Relaxed structures from a DFT study of these cases:
- (ethylcyclopentadienyl)(pyrrolyl)ruthenium adsorbed on Cu2O(100) with 5.6 bridging OH per nm² (a model of copper's native oxide)
- the reaction O-H* + Ru(EtCp)(NC4H4) → O-Ru(EtCp)* + pyrrole (Ru(EtCp)(NC4H4) = (ethylcyclopentadienyl)(pyrrolyl)ruthenium) on Cu2O(100) with 5.6 bridging OH per nm² (a model of copper's native oxide)
- the reaction Ru(EtCp)(NC4H4) → C11H12NRu* + H* (by C-H scission; Ru(EtCp)(NC4H4) = (ethylcyclopentadienyl)(pyrrolyl)ruthenium) on Cu2O(100) with 5.6 bridging OH per nm² (a model of copper's native oxide)
- the reaction O-H* + Ru(EtCp)(NC4H4) → O-Ru(NC4H4)* + EtCpH (Ru(EtCp)(NC4H4) = (ethylcyclopentadienyl)(pyrrolyl)ruthenium) on Cu2O(100) with 5.6 bridging OH per nm² (a model of copper's native oxide)
- the reaction Ru(EtCp)(NC4H4) → Ru(NC4H4)* + EtCp* (Ru(EtCp)(NC4H4) = (ethylcyclopentadienyl)(pyrrolyl)ruthenium) on Cu2O(100) with 5.6 bridging OH per nm² (a model of copper's native oxide)

They can include metastable forms and reference structures, such as a clean host or a free molecule. Learned potentials proposed many of the starting structures, and made any amorphous part.

A slab (C11Cu64H29NO40Ru), relaxed in r2SCAN+rVV10 with the first 56 atoms held:
146
Lattice="11.9648 0 0 0 11.9648 0 0 0 32.5" pbc="T T F"
H 2.984 0.804 6.008
H 8.967 0.816 6.012
H 5.975 3.802 6.002
H 11.955 3.81 6.005
H 2.991 6.791 6.003
H 8.97 6.787 6
H -0.001 9.783 6.015
H 5.982 9.79 6.003
O 5.976 2.989 6.521
O 11.957 2.994 6.521
O 2.989 5.976 6.522
O 8.971 5.975 6.521
O 5.98 8.975 6.521
O 11.962 8.967 6.53
O 2.984 11.954 6.526
O 8.966 11.963 6.525
Cu 1.565 0.014 7.71
Cu 4.402 0.014 7.711
Cu 7.549 0.019 7.712
Cu 10.384 0.017 7.71
Cu 1.411 3.013 7.706
Cu 4.558 3.011 7.706
Cu 7.394 3.013 7.707
Cu 10.54 3.014 7.707
Cu 1.57 6.001 7.706
Cu 4.406 5.999 7.708
Cu 7.552 5.999 7.706
Cu 10.388 6.001 7.708
Cu 1.416 8.988 7.714
Cu 4.563 8.997 7.706
Cu 7.397 8.995 7.708
Cu 10.542 8.988 7.713
O 5.975 0.001 8.656
O 2.984 2.988 8.651
O 8.967 2.99 8.653
O 5.98 5.982 8.652
O 11.962 5.983 8.652
O 2.992 8.972 8.655
O 8.968 8.971 8.656
O 11.957 11.963 8.655
Cu 2.983 1.487 9.714
Cu 5.978 1.505 9.71
Cu 8.969 1.488 9.714
Cu 11.958 1.503 9.708
Cu 2.985 4.491 9.708
Cu 5.98 4.481 9.716
Cu 8.97 4.493 9.71
Cu 11.96 4.482 9.714
Cu 2.989 7.469 9.715
Cu 5.978 7.486 9.708
Cu 8.969 7.469 9.718
Cu 11.961 7.485 9.71
Cu 2.986 10.476 9.71
Cu 5.977 10.464 9.718
Cu 8.969 10.476 9.71
Cu 11.958 10.46 9.715
O 0.008 2.988 10.786
O 5.94 2.99 10.792
O 2.988 5.977 10.788
O 8.975 5.979 10.796
O 0.015 8.969 10.789
O 5.988 8.972 10.792
O 3.001 11.962 10.791
O 8.951 11.962 10.79
Cu 7.444 3.021 11.845
Cu 10.46 3.008 11.831
Cu 10.455 11.948 11.848
Cu 4.482 0.007 11.881
Cu 7.457 0.006 11.864
Cu 1.482 2.981 11.883
Cu 4.464 2.99 11.889
Cu 1.51 5.955 11.878
Cu 4.478 5.988 11.863
Cu 7.483 5.987 11.872
Cu 10.472 5.965 11.867
Cu 7.485 8.949 11.86
Cu 10.493 8.939 11.865
Cu 1.509 8.964 11.86
Cu 4.505 8.975 11.876
Cu 1.509 11.954 11.862
O 8.956 3.052 12.887
O 0.009 5.94 12.934
O 5.976 6.008 12.927
O 8.992 8.914 12.92
O 3.002 8.974 12.933
O 11.963 11.92 12.902
O 5.975 0.019 12.955
O 2.969 2.987 12.96
Cu 8.936 1.447 13.781
Cu 11.891 1.53 13.844
Cu 0.04 10.334 13.827
Cu 8.963 10.506 13.827
Cu 2.994 1.41 13.897
Cu 6.046 1.602 13.89
Cu 6.01 4.434 13.873
Cu 11.867 4.375 13.888
Cu 3.026 4.563 13.897
Cu 8.977 4.595 13.891
Cu 3.035 7.403 13.881
Cu 8.99 7.368 13.908
Cu 0.037 7.509 13.878
Cu 6.027 7.574 13.886
Cu 6.034 10.403 13.889
Cu 3.012 10.545 13.883
O 8.829 0.004 14.933
O 11.822 2.937 15.024
O 6.057 3.027 15.074
O 3.033 5.991 15.071
O 8.952 5.979 15.128
O 0.027 8.935 15.051
O 6.05 8.986 15.081
O 2.993 11.954 15.082
H 10.967 2.87 15.5
H 6.905 3.075 15.537
H 9.525 0.066 15.606
H 3.861 5.988 15.568
H 9.782 5.963 15.621
H 0.854 8.947 15.55
H 6.891 8.984 15.557
H 3.823 11.955 15.576
H 11.113 10.903 16.213
H 1.022 0.817 16.633
H 7.956 1.371 16.609
H 9.444 9.28 16.611
N 9.604 2.739 16.798
H 8.305 10.528 17.132
C 11.353 11.349 17.169
C 8.585 1.932 17.286
C 0.41 0.357 17.395
C 8.847 9.636 17.456
H 8.122 8.858 17.702
H 11.024 4 17.787
C 10.198 3.315 17.906
Ru 10.468 1.174 18.073
C 10.766 10.992 18.422
C 8.518 2.005 18.701
C 9.73 9.939 18.662
C 0.467 0.606 18.796
H 10.249 9.021 18.965
C 9.558 2.891 19.102
H 1.132 1.298 19.29
H 7.809 1.5 19.337
C 11.432 11.765 19.428
H 9.115 10.235 19.517
H 9.805 3.194 20.107
H 11.222 11.727 20.486

A slab (C11Cu64H29NO40Ru), relaxed in r2SCAN+rVV10 with the first 56 atoms held:
146
Lattice="11.9648 0 0 0 11.9648 0 0 0 32.5" pbc="T T F"
H 2.984 0.804 6.008
H 8.967 0.816 6.012
H 5.975 3.802 6.002
H 11.955 3.81 6.005
H 2.991 6.791 6.003
H 8.97 6.787 6
H -0.001 9.783 6.015
H 5.982 9.79 6.003
O 5.976 2.989 6.521
O 11.957 2.994 6.521
O 2.989 5.976 6.522
O 8.971 5.975 6.521
O 5.98 8.975 6.521
O 11.962 8.967 6.53
O 2.984 11.954 6.526
O 8.966 11.963 6.525
Cu 1.565 0.014 7.71
Cu 4.402 0.014 7.711
Cu 7.549 0.019 7.712
Cu 10.384 0.017 7.71
Cu 1.411 3.013 7.706
Cu 4.558 3.011 7.706
Cu 7.394 3.013 7.707
Cu 10.54 3.014 7.707
Cu 1.57 6.001 7.706
Cu 4.406 5.999 7.708
Cu 7.552 5.999 7.706
Cu 10.388 6.001 7.708
Cu 1.416 8.988 7.714
Cu 4.563 8.997 7.706
Cu 7.397 8.995 7.708
Cu 10.542 8.988 7.713
O 5.975 0.001 8.656
O 2.984 2.988 8.651
O 8.967 2.99 8.653
O 5.98 5.982 8.652
O 11.962 5.983 8.652
O 2.992 8.972 8.655
O 8.968 8.971 8.656
O 11.957 11.963 8.655
Cu 2.983 1.487 9.714
Cu 5.978 1.505 9.71
Cu 8.969 1.488 9.714
Cu 11.958 1.503 9.708
Cu 2.985 4.491 9.708
Cu 5.98 4.481 9.716
Cu 8.97 4.493 9.71
Cu 11.96 4.482 9.714
Cu 2.989 7.469 9.715
Cu 5.978 7.486 9.708
Cu 8.969 7.469 9.718
Cu 11.961 7.485 9.71
Cu 2.986 10.476 9.71
Cu 5.977 10.464 9.718
Cu 8.969 10.476 9.71
Cu 11.958 10.46 9.715
O 0.001 2.989 10.789
O 5.985 2.99 10.792
O 2.982 5.977 10.791
O 8.971 5.978 10.792
O 5.982 8.971 10.786
O 11.928 8.97 10.794
O 2.978 11.963 10.791
O 9 11.962 10.789
Cu 4.484 0.021 11.848
Cu 4.466 8.958 11.829
Cu 7.51 0.018 11.86
Cu 1.494 2.993 11.863
Cu 4.497 2.997 11.87
Cu 7.479 2.994 11.863
Cu 10.481 2.997 11.87
Cu 1.494 5.981 11.871
Cu 4.477 5.952 11.862
Cu 7.487 5.96 11.874
Cu 10.459 5.982 11.87
Cu 1.464 8.957 11.854
Cu 7.466 8.967 11.87
Cu 10.448 8.961 11.887
Cu 10.485 11.948 11.874
Cu 1.495 11.95 11.877
O 5.997 0.058 12.896
O 2.995 3.009 12.928
O 8.978 3.009 12.928
O 5.982 5.914 12.923
O 11.957 5.981 12.933
O 2.972 8.95 12.901
O 8.948 8.965 12.953
O 0.008 11.938 12.958
Cu 5.895 7.504 13.829
Cu 5.916 10.419 13.784
Cu 2.993 10.546 13.818
Cu 3.018 1.44 13.875
Cu 9.04 1.437 13.87
Cu 0.036 1.562 13.878
Cu 6.002 1.603 13.885
Cu 0.026 4.406 13.875
Cu 6.002 4.373 13.914
Cu 2.988 4.57 13.893
Cu 9.003 4.57 13.892
Cu 2.986 7.384 13.872
Cu 8.985 7.396 13.904
Cu 0.031 7.549 13.89
Cu 0.066 10.363 13.907
Cu 9.028 10.556 13.864
O 5.867 8.975 14.912
O 2.942 11.963 15.016
O 9.072 0.016 15.05
O 0.034 2.986 15.062
O 5.982 2.977 15.127
O 2.94 5.981 15.085
O 8.986 5.977 15.089
O 0.074 8.948 15.102
H 5.039 9.03 15.441
H 9.92 0.015 15.513
H 0.868 2.992 15.548
H 6.812 2.969 15.622
H 3.755 5.994 15.604
H 9.812 5.983 15.589
H 0.921 8.906 15.566
H 3.694 11.902 15.624
H 6.822 11.409 16.167
H 8.579 9.786 16.406
H 2.217 10.527 16.7
H 4.925 1.254 16.813
N 3.802 9.076 16.778
H 7.425 8.584 16.947
C 6.446 11.607 17.162
C 8.303 9.154 17.254
C 2.837 9.906 17.331
H 9.128 8.463 17.43
C 5.421 0.58 17.499
H 5.185 7.698 17.668
C 4.403 8.422 17.842
Ru 4.772 10.54 18.086
C 6.903 10.972 18.358
C 8.025 9.991 18.496
C 2.81 9.772 18.745
H 8.929 10.557 18.759
C 5.225 0.523 18.912
C 3.817 8.821 19.074
H 7.818 9.343 19.353
H 2.15 10.284 19.426
C 6.134 11.518 19.438
H 4.518 1.107 19.481
H 4.08 8.463 20.056
H 6.232 11.24 20.478

A slab (C11Cu64H29NO40Ru), relaxed in r2SCAN+rVV10 with the first 56 atoms held:
146
Lattice="11.9648 0 0 0 11.9648 0 0 0 32.5" pbc="T T F"
H 2.984 0.804 6.008
H 8.967 0.816 6.012
H 5.975 3.802 6.002
H 11.955 3.81 6.005
H 2.991 6.791 6.003
H 8.97 6.787 6
H -0.001 9.783 6.015
H 5.982 9.79 6.003
O 5.976 2.989 6.521
O 11.957 2.994 6.521
O 2.989 5.976 6.522
O 8.971 5.975 6.521
O 5.98 8.975 6.521
O 11.962 8.967 6.53
O 2.984 11.954 6.526
O 8.966 11.963 6.525
Cu 1.565 0.014 7.71
Cu 4.402 0.014 7.711
Cu 7.549 0.019 7.712
Cu 10.384 0.017 7.71
Cu 1.411 3.013 7.706
Cu 4.558 3.011 7.706
Cu 7.394 3.013 7.707
Cu 10.54 3.014 7.707
Cu 1.57 6.001 7.706
Cu 4.406 5.999 7.708
Cu 7.552 5.999 7.706
Cu 10.388 6.001 7.708
Cu 1.416 8.988 7.714
Cu 4.563 8.997 7.706
Cu 7.397 8.995 7.708
Cu 10.542 8.988 7.713
O 5.975 0.001 8.656
O 2.984 2.988 8.651
O 8.967 2.99 8.653
O 5.98 5.982 8.652
O 11.962 5.983 8.652
O 2.992 8.972 8.655
O 8.968 8.971 8.656
O 11.957 11.963 8.655
Cu 2.983 1.487 9.714
Cu 5.978 1.505 9.71
Cu 8.969 1.488 9.714
Cu 11.958 1.503 9.708
Cu 2.985 4.491 9.708
Cu 5.98 4.481 9.716
Cu 8.97 4.493 9.71
Cu 11.96 4.482 9.714
Cu 2.989 7.469 9.715
Cu 5.978 7.486 9.708
Cu 8.969 7.469 9.718
Cu 11.961 7.485 9.71
Cu 2.986 10.476 9.71
Cu 5.977 10.464 9.718
Cu 8.969 10.476 9.71
Cu 11.958 10.46 9.715
O 6.014 2.989 10.791
O 11.943 2.99 10.788
O 2.991 5.978 10.79
O 8.959 5.978 10.795
O 0.01 8.97 10.793
O 5.997 8.97 10.787
O 2.953 11.962 10.787
O 8.966 11.962 10.791
Cu 1.483 3.023 11.843
Cu 4.513 3.004 11.846
Cu 1.456 0 11.856
Cu 10.448 0.001 11.88
Cu 7.496 2.981 11.878
Cu 10.466 2.989 11.881
Cu 1.501 5.987 11.868
Cu 4.483 5.962 11.867
Cu 7.479 5.951 11.888
Cu 10.455 5.983 11.867
Cu 1.506 8.961 11.864
Cu 4.512 8.956 11.865
Cu 7.49 8.961 11.86
Cu 10.489 8.968 11.873
Cu 7.471 11.949 11.861
Cu 4.449 11.954 11.853
O 11.942 0.007 12.95
O 3 3.053 12.883
O 5.974 5.927 12.947
O 11.962 5.997 12.925
O 3.013 8.949 12.923
O 8.986 8.963 12.928
O 5.955 11.926 12.903
O 8.979 2.986 12.96
Cu 2.892 1.435 13.751
Cu 6.051 1.53 13.85
Cu 3.004 4.623 13.844
Cu 6.018 10.336 13.822
Cu 2.936 10.533 13.841
Cu 8.973 1.403 13.892
Cu 0.021 1.588 13.891
Cu 0.009 4.431 13.883
Cu 6.017 4.377 13.929
Cu 8.998 4.563 13.901
Cu 3.008 7.393 13.893
Cu 9.005 7.398 13.886
Cu 6.014 7.503 13.88
Cu 0.033 7.561 13.887
Cu 0.027 10.393 13.89
Cu 8.985 10.531 13.882
O 2.743 0.03 14.939
O 6.213 2.928 15.042
O 6.004 8.936 15.043
O 11.938 3.015 15.067
O 2.983 5.991 15.098
O 8.976 5.989 15.077
O 0.028 8.974 15.078
O 8.939 11.942 15.072
H 3.405 0.118 15.646
H 0.751 3.034 15.638
H 3.816 5.995 15.587
H 9.785 5.986 15.605
H 0.85 8.978 15.585
H 6.824 8.952 15.554
H 9.741 11.943 15.609
H 5.585 2.814 15.77
H 3.312 2.92 15.779
H 5.155 11.045 16.122
H 3.647 9.266 16.537
H 6.947 1.036 16.565
C 3.216 2.726 16.842
H 1.655 1.1 16.984
H 2.398 10.426 17.017
C 5.376 11.491 17.083
C 6.335 0.559 17.316
C 3.007 9.588 17.365
C 2.345 1.779 17.464
H 2.343 8.757 17.613
H 4.613 4.191 17.82
C 3.886 3.397 17.902
Ru 4.38 1.248 18.014
C 4.815 11.089 18.335
C 3.835 9.984 18.582
C 6.385 0.795 18.723
N 2.443 1.843 18.838
H 4.399 9.11 18.932
C 3.385 2.819 19.104
H 7.011 1.518 19.222
C 5.446 11.886 19.347
H 3.179 10.275 19.407
H 3.631 3.08 20.121
H 5.228 11.836 20.404

A slab (C11Cu64H29NO40Ru), relaxed in r2SCAN+rVV10 with the first 56 atoms held:
146
Lattice="11.9648 0 0 0 11.9648 0 0 0 32.5" pbc="T T F"
H 2.984 0.804 6.008
H 8.967 0.816 6.012
H 5.975 3.802 6.002
H 11.955 3.81 6.005
H 2.991 6.791 6.003
H 8.97 6.787 6
H -0.001 9.783 6.015
H 5.982 9.79 6.003
O 5.976 2.989 6.521
O 11.957 2.994 6.521
O 2.989 5.976 6.522
O 8.971 5.975 6.521
O 5.98 8.975 6.521
O 11.962 8.967 6.53
O 2.984 11.954 6.526
O 8.966 11.963 6.525
Cu 1.565 0.014 7.71
Cu 4.402 0.014 7.711
Cu 7.549 0.019 7.712
Cu 10.384 0.017 7.71
Cu 1.411 3.013 7.706
Cu 4.558 3.011 7.706
Cu 7.394 3.013 7.707
Cu 10.54 3.014 7.707
Cu 1.57 6.001 7.706
Cu 4.406 5.999 7.708
Cu 7.552 5.999 7.706
Cu 10.388 6.001 7.708
Cu 1.416 8.988 7.714
Cu 4.563 8.997 7.706
Cu 7.397 8.995 7.708
Cu 10.542 8.988 7.713
O 5.975 0.001 8.656
O 2.984 2.988 8.651
O 8.967 2.99 8.653
O 5.98 5.982 8.652
O 11.962 5.983 8.652
O 2.992 8.972 8.655
O 8.968 8.971 8.656
O 11.957 11.963 8.655
Cu 2.983 1.487 9.714
Cu 5.978 1.505 9.71
Cu 8.969 1.488 9.714
Cu 11.958 1.503 9.708
Cu 2.985 4.491 9.708
Cu 5.98 4.481 9.716
Cu 8.97 4.493 9.71
Cu 11.96 4.482 9.714
Cu 2.989 7.469 9.715
Cu 5.978 7.486 9.708
Cu 8.969 7.469 9.718
Cu 11.961 7.485 9.71
Cu 2.986 10.476 9.71
Cu 5.977 10.464 9.718
Cu 8.969 10.476 9.71
Cu 11.958 10.46 9.715
O 5.984 2.99 10.787
O 11.935 2.99 10.791
O 2.973 5.978 10.789
O 9.006 5.977 10.79
O 5.984 8.971 10.791
O 11.963 8.969 10.793
O 2.98 11.962 10.792
O 8.972 11.963 10.79
Cu 4.466 2.98 11.828
Cu 4.481 6.006 11.842
Cu 1.492 0.001 11.873
Cu 10.459 0.002 11.869
Cu 1.47 2.979 11.854
Cu 7.472 2.982 11.866
Cu 10.457 2.979 11.887
Cu 1.495 5.966 11.883
Cu 7.51 6.006 11.852
Cu 10.487 5.964 11.88
Cu 1.491 8.97 11.866
Cu 4.496 8.974 11.869
Cu 7.477 8.977 11.865
Cu 10.478 8.979 11.874
Cu 4.476 11.926 11.863
Cu 7.488 11.932 11.873
O 11.956 0.001 12.935
O 2.976 2.976 12.906
O 8.954 2.976 12.95
O 5.997 6.05 12.885
O 2.993 8.983 12.927
O 8.975 8.996 12.931
O 5.983 11.873 12.921
O 0.008 5.954 12.965
Cu 5.939 4.423 13.738
Cu 5.905 1.504 13.816
Cu 3.01 4.571 13.83
Cu 2.986 1.404 13.868
Cu 9 1.412 13.907
Cu 0.048 1.568 13.893
Cu 0.081 4.382 13.915
Cu 9.003 4.562 13.87
Cu 3.036 7.419 13.883
Cu 9.019 7.42 13.867
Cu 0.033 7.543 13.885
Cu 5.994 7.597 13.877
Cu 5.999 10.342 13.927
Cu 0.024 10.389 13.875
Cu 2.979 10.546 13.888
Cu 9.011 10.557 13.896
O 5.885 2.986 14.886
O 2.984 5.985 15.034
O 9.027 5.995 15.042
O 0.105 2.966 15.107
O 5.972 8.95 15.145
O 0.028 8.97 15.063
O 2.93 11.959 15.076
O 9.01 11.962 15.098
H 5.039 3.06 15.38
H 9.865 5.995 15.522
H 3.739 -0.001 15.602
H 0.96 2.927 15.558
H 3.756 5.926 15.617
H 6.804 8.935 15.636
H 0.859 8.977 15.555
H 9.846 11.963 15.582
H 6.442 5.709 15.905
H 7.79 3.447 16.403
N 3.708 3.092 16.676
H 2.201 4.62 16.794
C 6.305 5.668 16.979
C 2.824 3.931 17.345
H 8.994 4.308 17.339
H 5.072 1.595 17.38
C 8.035 3.779 17.416
H 4.817 7.295 17.372
C 4.339 2.34 17.655
C 6.995 4.764 17.847
C 5.442 6.499 17.753
H 8.934 1.886 17.933
Ru 4.837 4.412 18.006
C 8.193 2.577 18.336
H 7.248 2.04 18.436
C 2.881 3.702 18.746
C 3.856 2.685 18.947
C 5.58 6.106 19.12
C 6.538 5.043 19.177
H 8.52 2.871 19.336
H 2.294 4.201 19.501
H 4.162 2.25 19.885
H 5.06 6.536 19.963
H 6.851 4.529 20.073

A slab (C11Cu64H29NO40Ru), relaxed in r2SCAN+rVV10 with the first 56 atoms held:
146
Lattice="11.9648 0 0 0 11.9648 0 0 0 32.5" pbc="T T F"
H 2.984 0.804 6.008
H 8.967 0.816 6.012
H 5.975 3.802 6.002
H 11.955 3.81 6.005
H 2.991 6.791 6.003
H 8.97 6.787 6
H -0.001 9.783 6.015
H 5.982 9.79 6.003
O 5.976 2.989 6.521
O 11.957 2.994 6.521
O 2.989 5.976 6.522
O 8.971 5.975 6.521
O 5.98 8.975 6.521
O 11.962 8.967 6.53
O 2.984 11.954 6.526
O 8.966 11.963 6.525
Cu 1.565 0.014 7.71
Cu 4.402 0.014 7.711
Cu 7.549 0.019 7.712
Cu 10.384 0.017 7.71
Cu 1.411 3.013 7.706
Cu 4.558 3.011 7.706
Cu 7.394 3.013 7.707
Cu 10.54 3.014 7.707
Cu 1.57 6.001 7.706
Cu 4.406 5.999 7.708
Cu 7.552 5.999 7.706
Cu 10.388 6.001 7.708
Cu 1.416 8.988 7.714
Cu 4.563 8.997 7.706
Cu 7.397 8.995 7.708
Cu 10.542 8.988 7.713
O 5.975 0.001 8.656
O 2.984 2.988 8.651
O 8.967 2.99 8.653
O 5.98 5.982 8.652
O 11.962 5.983 8.652
O 2.992 8.972 8.655
O 8.968 8.971 8.656
O 11.957 11.963 8.655
Cu 2.983 1.487 9.714
Cu 5.978 1.505 9.71
Cu 8.969 1.488 9.714
Cu 11.958 1.503 9.708
Cu 2.985 4.491 9.708
Cu 5.98 4.481 9.716
Cu 8.97 4.493 9.71
Cu 11.96 4.482 9.714
Cu 2.989 7.469 9.715
Cu 5.978 7.486 9.708
Cu 8.969 7.469 9.718
Cu 11.961 7.485 9.71
Cu 2.986 10.476 9.71
Cu 5.977 10.464 9.718
Cu 8.969 10.476 9.71
Cu 11.958 10.46 9.715
O 0.011 2.989 10.788
O 5.981 2.993 10.788
O 2.965 5.974 10.794
O 8.856 5.977 10.786
O 0.089 8.972 10.79
O 6 8.972 10.793
O 2.989 11.96 10.786
O 8.985 11.963 10.791
Cu 4.484 0.001 11.848
Cu 1.439 5.98 11.831
Cu 10.373 5.978 11.816
Cu 7.536 8.989 11.813
Cu 10.55 8.981 11.843
Cu 7.491 0.027 11.862
Cu 1.506 2.96 11.861
Cu 4.507 2.991 11.878
Cu 7.475 2.986 11.856
Cu 10.478 2.985 11.857
Cu 4.412 5.997 11.926
Cu 7.377 5.983 11.89
Cu 1.579 8.943 11.882
Cu 4.54 8.925 11.91
Cu 1.521 11.962 11.888
Cu 10.487 11.96 11.857
O 0.018 0.018 12.937
O 5.977 0.061 12.913
O 3.01 2.938 12.933
O 8.973 2.965 12.917
O 11.874 5.976 12.862
O 9.038 8.996 12.878
O 5.898 6.021 13.003
O 3.057 8.885 12.988
Cu 11.862 4.4 13.825
Cu 8.982 4.553 13.843
Cu 9.034 7.415 13.831
Cu 6.3 7.623 13.827
Cu 11.954 7.573 13.798
Cu 6.268 10.479 13.845
Cu 3.072 1.368 13.88
Cu 9.055 1.403 13.877
Cu 6.068 1.615 13.884
Cu 11.933 1.592 13.879
Cu 6.082 4.417 13.88
Cu 2.678 4.467 13.881
Cu 2.688 7.32 13.93
Cu 0.078 10.403 13.87
Cu 3.103 10.5 13.865
Cu 9.091 10.555 13.859
O 6.709 9.063 14.928
O 2.165 5.841 14.979
O 8.979 5.984 15.016
O 0.115 8.971 15.036
O 6.126 3.016 15.093
O 11.861 3.009 15.068
O 3.194 11.914 15.069
O 9.116 11.959 15.073
H 1.002 8.911 15.419
H 4.095 11.945 15.419
H 9.97 0.009 15.523
H 0.738 3.044 15.541
H 6.99 3.007 15.526
H 9.8 5.958 15.522
H 2.622 5.908 15.83
H 4.961 6.093 15.814
H 6.21 9.048 15.752
N 3.842 7.915 16.094
H 0.081 6.506 16.383
C 4.829 6.988 16.409
H 10.558 7.318 16.876
H 3.344 9.824 16.935
C 3.977 8.95 17
C 11.409 6.74 17.241
C 5.604 7.434 17.514
H 1.571 4.998 17.612
H 11.044 5.801 17.665
H 6.454 6.929 17.945
H 0.45 8.536 17.866
C 5.057 8.696 17.897
Ru 3.517 7.148 18.12
C 0.198 7.557 18.282
C 1.972 5.623 18.397
H 5.4 9.339 18.691
C 1.436 6.888 18.804
H 3.718 4.436 19.141
H 11.504 7.756 19.134
C 3.103 5.319 19.213
C 2.255 7.363 19.875
C 3.283 6.401 20.129
H 2.114 8.294 20.404
H 4.052 6.475 20.882

A slab (C11Cu64H29NO40Ru), relaxed in r2SCAN+rVV10 with the first 56 atoms held:
146
Lattice="11.9648 0 0 0 11.9648 0 0 0 32.5" pbc="T T F"
H 2.984 0.804 6.008
H 8.967 0.816 6.012
H 5.975 3.802 6.002
H 11.955 3.81 6.005
H 2.991 6.791 6.003
H 8.97 6.787 6
H -0.001 9.783 6.015
H 5.982 9.79 6.003
O 5.976 2.989 6.521
O 11.957 2.994 6.521
O 2.989 5.976 6.522
O 8.971 5.975 6.521
O 5.98 8.975 6.521
O 11.962 8.967 6.53
O 2.984 11.954 6.526
O 8.966 11.963 6.525
Cu 1.565 0.014 7.71
Cu 4.402 0.014 7.711
Cu 7.549 0.019 7.712
Cu 10.384 0.017 7.71
Cu 1.411 3.013 7.706
Cu 4.558 3.011 7.706
Cu 7.394 3.013 7.707
Cu 10.54 3.014 7.707
Cu 1.57 6.001 7.706
Cu 4.406 5.999 7.708
Cu 7.552 5.999 7.706
Cu 10.388 6.001 7.708
Cu 1.416 8.988 7.714
Cu 4.563 8.997 7.706
Cu 7.397 8.995 7.708
Cu 10.542 8.988 7.713
O 5.975 0.001 8.656
O 2.984 2.988 8.651
O 8.967 2.99 8.653
O 5.98 5.982 8.652
O 11.962 5.983 8.652
O 2.992 8.972 8.655
O 8.968 8.971 8.656
O 11.957 11.963 8.655
Cu 2.983 1.487 9.714
Cu 5.978 1.505 9.71
Cu 8.969 1.488 9.714
Cu 11.958 1.503 9.708
Cu 2.985 4.491 9.708
Cu 5.98 4.481 9.716
Cu 8.97 4.493 9.71
Cu 11.96 4.482 9.714
Cu 2.989 7.469 9.715
Cu 5.978 7.486 9.708
Cu 8.969 7.469 9.718
Cu 11.961 7.485 9.71
Cu 2.986 10.476 9.71
Cu 5.977 10.464 9.718
Cu 8.969 10.476 9.71
Cu 11.958 10.46 9.715
O 8.967 0 10.795
O 5.987 2.989 10.792
O 11.953 2.989 10.79
O 3.001 5.977 10.789
O 8.971 5.978 10.79
O 0.016 8.97 10.789
O 5.962 8.968 10.786
O 2.989 11.962 10.794
Cu 10.488 5.98 11.827
Cu 7.463 9.008 11.84
Cu 1.503 0.005 11.877
Cu 10.462 0.007 11.869
Cu 1.487 2.976 11.86
Cu 4.501 2.97 11.872
Cu 7.477 2.961 11.868
Cu 10.471 2.973 11.881
Cu 4.488 5.945 11.869
Cu 1.505 5.972 11.854
Cu 7.484 5.963 11.871
Cu 1.504 8.977 11.867
Cu 4.484 8.966 11.874
Cu 10.486 9.028 11.853
Cu 4.483 11.941 11.869
Cu 7.479 11.949 11.879
O -0.001 0.012 12.935
O 2.993 2.963 12.92
O 8.968 2.954 12.946
O 5.986 5.905 12.936
O 0.005 5.974 12.911
O 2.994 8.988 12.944
O 8.968 9.097 12.884
O 5.978 11.915 12.942
Cu 9.083 4.551 13.841
Cu 9.116 7.494 13.751
Cu 0.052 7.561 13.845
Cu 3.045 1.404 13.887
Cu 9.025 1.408 13.93
Cu 6.017 1.528 13.878
Cu 0.026 1.581 13.889
Cu 6.078 4.343 13.895
Cu 0.029 4.403 13.869
Cu 2.967 4.54 13.857
Cu 2.981 7.394 13.856
Cu 5.99 7.486 13.868
Cu 6.025 10.343 13.898
Cu 0.06 10.401 13.877
Cu 3.039 10.557 13.894
Cu 9.004 10.613 13.916
O 9.366 6.052 14.859
O 2.926 5.967 15.029
O 6.014 8.901 15.035
O 3.062 0.002 15.094
O 6.095 2.928 15.093
O 0.035 2.998 15.08
O 0.109 8.973 15.055
O 9.015 0.023 15.154
H 6.958 2.852 15.523
H 0.971 8.965 15.49
H 9.85 0.014 15.638
H 0.877 2.999 15.553
H 3.736 5.97 15.554
H 6.846 8.82 15.558
H 3.91 11.963 15.557
H 8.838 6.165 15.664
H 10.174 8.369 16.29
H 7.454 4.74 16.502
H 5.105 4.828 16.798
N 8.098 8.532 16.85
H 10.095 4.661 17.051
H 5.334 6.556 17.132
C 9.461 8.488 17.094
C 7.906 4.899 17.472
C 4.964 5.613 17.548
H 3.893 5.709 17.736
C 9.307 4.864 17.761
C 7.487 8.752 18.072
H 6.416 8.872 18.131
Ru 8.526 6.859 18.206
C 9.723 8.689 18.476
C 7.188 5.197 18.674
C 5.703 5.264 18.835
H 10.694 8.717 18.944
C 8.457 8.86 19.105
H 5.348 4.293 19.2
C 9.464 5.15 19.15
H 5.466 5.991 19.617
H 10.4 5.202 19.683
C 8.163 5.353 19.71
H 8.267 9.047 20.15
H 7.947 5.586 20.742
